Relaxed crystal structures

LiI·H2O (Pmm2), relaxed in vdW-DF3-opt2:
{"group": "Pmm2", "cell": {"a": 3.985, "b": 4.45, "c": 4.388}, "sites": [["I", "1a", 0, 0, 0], ["Li", "1b", 0, 0.5, 0.3906], ["O", "1d", 0.5, 0.5, 0.5497], ["H", "2h", 0.5, 0.6744, 0.6901]]}

LiHCO2·H2O (Amm2), relaxed in vdW-DF3-opt2:
{"group": "Amm2", "cell": {"a": 5.449, "b": 3.3, "c": 8.647}, "sites": [["Li", "2a", 0, 0, 0], ["O", "2a", 0, 0, 0.3722], ["H", "4c", 0.1421, 0, 0.2989], ["O", "4c", 0.2927, 0, 0.1251], ["C", "2b", 0.5, 0, 0.0606], ["H", "2b", 0.5, 0, 0.9307]]}

LiNO3·H2O (Imm2), relaxed in vdW-DF3-opt2:
{"group": "Imm2", "cell": {"a": 6.518, "b": 3.176, "c": 7.24}, "sites": [["Li", "2a", 0, 0, 0], ["O", "2b", 0, 0.5, 0.837], ["H", "4c", 0.1156, 0.5, 0.7495], ["O", "2b", 0, 0.5, 0.2253], ["N", "2b", 0, 0.5, 0.4009], ["O", "4c", 0.1672, 0.5, 0.4879]]}

LiNO3·H2O (P1), relaxed in vdW-DF3-opt2:
{"group": "P1", "cell": {"a": 5.125, "b": 4.948, "c": 3.295, "alpha": 78.65, "beta": 78.59, "gamma": 84.54}, "sites": [["N", "1a", 0, 0, 0], ["O", "1a", 0.1754, 0.1544, 0.8008], ["O", "1a", 0.7877, 0.0948, 0.2167], ["O", "1a", 0.0235, 0.7414, -0.0041], ["Li", "1a", 0.7199, 0.493, 0.143], ["O", "1a", 0.5436, 0.6306, 0.6553], ["H", "1a", 0.5944, 0.8235, 0.539], ["H", "1a", 0.3473, 0.6461, 0.755]]}

Li(NH3)NO3 (P1), relaxed in vdW-DF3-opt2:
{"group": "P1", "cell": {"a": 4.597, "b": 5.5, "c": 3.404, "alpha": 83.07, "beta": 86.03, "gamma": 90.31}, "sites": [["N", "1a", 0, 0, 0], ["O", "1a", 0.1095, 0.1832, 1.1286], ["O", "1a", 0.7288, -0.0463, 0.0631], ["O", "1a", 0.1572, 0.8648, -0.1967], ["Li", "1a", 0.4747, 0.105, 0.4728], ["N", "1a", 0.594, 0.4493, 0.5634], ["H", "1a", 0.6422, 0.5822, 0.3283], ["H", "1a", 0.4305, 0.5209, 0.7339], ["H", "1a", 0.7747, 0.4449, 0.7257]]}

LiBrO3·H2O (P1), relaxed in vdW-DF3-opt2:
{"group": "P1", "cell": {"a": 3.525, "b": 5.189, "c": 5.627, "alpha": 85.65, "beta": 83.9, "gamma": 64.12}, "sites": [["Br", "1a", 0.073, 0.073, 0.073], ["O", "1a", 0.3513, 0.1511, 0.84], ["O", "1a", 0.3172, 0.0825, 0.3182], ["O", "1a", 0.2204, 0.7218, 0.052], ["Li", "1a", 0.148, 0.3833, 0.548], ["O", "1a", 0.5179, 0.5837, 0.5808], ["H", "1a", 0.4381, 0.7673, 0.4851], ["H", "1a", 0.4254, 0.641, 0.7501]]}

LiBrO3·H2O (P1), relaxed in rev-vdW-DF2:
{"group": "P1", "cell": {"a": 3.549, "b": 5.221, "c": 5.64, "alpha": 85.73, "beta": 83.9, "gamma": 64.49}, "sites": [["Br", "1a", 0.073, 0.073, 0.073], ["O", "1a", 0.3476, 0.1535, 0.8407], ["O", "1a", 0.3143, 0.0827, 0.3183], ["O", "1a", 0.2175, 0.725, 0.0504], ["Li", "1a", 0.1473, 0.3831, 0.5482], ["O", "1a", 0.5194, 0.584, 0.5798], ["H", "1a", 0.4402, 0.7654, 0.484], ["H", "1a", 0.4271, 0.642, 0.7483]]}

LiBrO3·H2O (Cm), relaxed in rev-vdW-DF2:
{"group": "Cm", "cell": {"a": 7.531, "b": 6.434, "c": 3.752, "beta": 100.91}, "sites": [["Li", "2a", 0, 0, 0], ["O", "2a", 0.7922, 0, 0.5945], ["H", "4b", 0.728, 0.12, 0.4696], ["O", "2a", 0.2066, 0, 0.725], ["Br", "2a", 0.432, 0, 0.8679], ["O", "4b", 0.4779, 0.2037, 0.1577]]}

LiBrO3·H2O (P1), relaxed in rev-vdW-DF2:
{"group": "P1", "cell": {"a": 3.593, "b": 5.345, "c": 5.427, "alpha": 91.31, "beta": 110.04, "gamma": 69.69}, "sites": [["Br", "1a", 0.166, 0.946, 0.01], ["O", "1a", 0.2566, 0.1813, 0.8661], ["O", "1a", 0.1885, 0.0381, 0.3148], ["O", "1a", 0.6166, 0.668, 0.0809], ["Li", "1a", -0.0647, 0.3907, 0.4371], ["O", "1a", 0.4113, 0.5412, 0.5564], ["H", "1a", 0.3051, 0.7328, 0.4835], ["H", "1a", 0.5303, 0.5407, 0.7502]]}

LiBrO3·H2O (P1), relaxed in rev-vdW-DF2:
{"group": "P1", "cell": {"a": 3.468, "b": 4.403, "c": 6.201, "alpha": 90.39, "beta": 75.1, "gamma": 89.75}, "sites": [["Br", "1a", 0.109, 0.923, 0.129], ["O", "1a", -0.0735, -0.0087, 0.9036], ["O", "1a", 0.7061, -0.05, 0.356], ["O", "1a", 0.1945, 0.5482, 0.1019], ["Li", "1a", 0.0027, 0.439, 0.8092], ["O", "1a", 0.5906, 0.4515, 0.6256], ["H", "1a", 0.636, 0.6317, 0.5263], ["H", "1a", 0.6443, 0.2753, 0.5201]]}

LiBrO3·H2O (P1), relaxed in vdW-DF3-opt2:
{"group": "P1", "cell": {"a": 3.443, "b": 4.368, "c": 6.182, "alpha": 90.36, "beta": 75.01, "gamma": 89.62}, "sites": [["Br", "1a", 0.109, 0.923, 0.129], ["O", "1a", -0.0757, -0.0116, 0.9028], ["O", "1a", 0.7016, -0.0496, 0.3564], ["O", "1a", 0.1971, 0.5454, 0.1034], ["Li", "1a", -0.0043, 0.4407, 0.8101], ["O", "1a", 0.5843, 0.452, 0.6268], ["H", "1a", 0.6303, 0.6336, 0.527], ["H", "1a", 0.6391, 0.2742, 0.5209]]}

LiBrO3·H2O (P1), relaxed in vdW-DF3-opt2:
{"group": "P1", "cell": {"a": 3.565, "b": 5.303, "c": 5.409, "alpha": 91.38, "beta": 110.33, "gamma": 70.06}, "sites": [["Br", "1a", 0.166, 0.946, 0.01], ["O", "1a", 0.2586, 0.1822, 0.8653], ["O", "1a", 0.1909, 0.0402, 0.3155], ["O", "1a", 0.6198, 0.6679, 0.0831], ["Li", "1a", -0.0652, 0.3918, 0.4386], ["O", "1a", 0.4132, 0.5433, 0.5583], ["H", "1a", 0.3074, 0.736, 0.4854], ["H", "1a", 0.5343, 0.542, 0.7534]]}
